Crystal record: V6CO2 (P-31m)

This crystal was derived from Ti6CO2 (P-31m; itself a constructed crystal) by replacing Ti by V.

How was it computed?
Our DFT code relaxed the cell in r2SCAN, with our DFT code's soft PAW datasets, plane waves to 500 eV, Gaussian smearing of 0.1 eV. A copy was also relaxed with the hybrid HISS (our DFT code), PBEsol (our DFT code) and the machine-learned potential PET-MAD-S 1.6.

Computing times, on virtual CPUs of a shared AMD EPYC server
Method | k-points | One run
r2SCAN (our DFT code) | 7×7×7 | 27 s on 1 CPU
PBEsol (our DFT code) | 7×7×7 | 17 s on 1 CPU
mBEEF (VASP) | 7×7×7 | not given
r2SCAN+rVV10 (our DFT code) | 7×7×7 | 18 s on 1 CPU
HISS (our DFT code) | 7×7×7 | 45 s on 4 CPUs
PET-MAD-S 1.6 | n/a | under 1 s on 1 CPU
PBEsol+DMFT (w2dynamics) | 10×10×10 | not given
One run is the wall time to compute the 9-atom cell from scratch, at fixed geometry with those k-points, plus any analysis of its bands, orbitals and charges, which differs between methods. DMFT's k-points and times are for primitive cells, which can have fewer atoms, and one run covers its bands and all the iterations of its loop.

The formation energy's elemental references include diamond-cubic C. HISS tends to make a metal's bands too wide and its moments too large, so a GGA is often nearer to measurement. HISS is a doubly range-separated hybrid on PBE, with exact exchange only at middle range. The density of states is a broadened average over interpolated bands, and can be 20% or more from the value at the Fermi level itself.

What does the calculation predict?
Property | r2SCAN | HISS | PBEsol | PET-MAD-S 1.6
Formation energy (eV/atom) | −1.137 | n/a | −1.111 | n/a
Volume per atom (Å³) | 10.61 | 10.21 | 10.41 | 10.51
Bulk modulus (GPa) | 251 | n/a | 257 | n/a
Density of states at E_F (states/eV per atom) | 0.76 | 0.48 | 0.79 | n/a
Shear modulus (GPa) | 94 | n/a | 105 | n/a
Debye temperature from elasticity (K) | 596 | n/a | 627 | n/a
Highest phonon at Γ (cm⁻¹) | n/a | n/a | 758 | 738

It has no band gap in r2SCAN, and the states at the Fermi level are mainly V d. It has none in HISS either. Dynamical mean-field theory (PBEsol+DMFT in w2dynamics; U = 5.8 eV and J = 0.64 eV on V d; a static U of 8 eV on O p) describes the paramagnet at 600 K. Such results depend on U and J, and some true Mott insulators stay metals. The paramagnet is a Fermi liquid. It has a mass enhancement of 1.4 and no large unscreened d moment.

What is known of its stability?
At 0 K, PBEsol finds no imaginary vibration at the zone centre, though PET-MAD-S 1.6 finds it unstable against strain.

Where are the atoms?
{"space_group": "P-31m (No. 162)", "abc_angstrom": [4.889, 4.889, 4.61], "angles": [90, 90, 120], "sites": [["C", "1a", 0, 0, 0], ["O", "2d", 0.3333, 0.6667, 0.5], ["V", "6k", 0, 0.3285, 0.2459]]}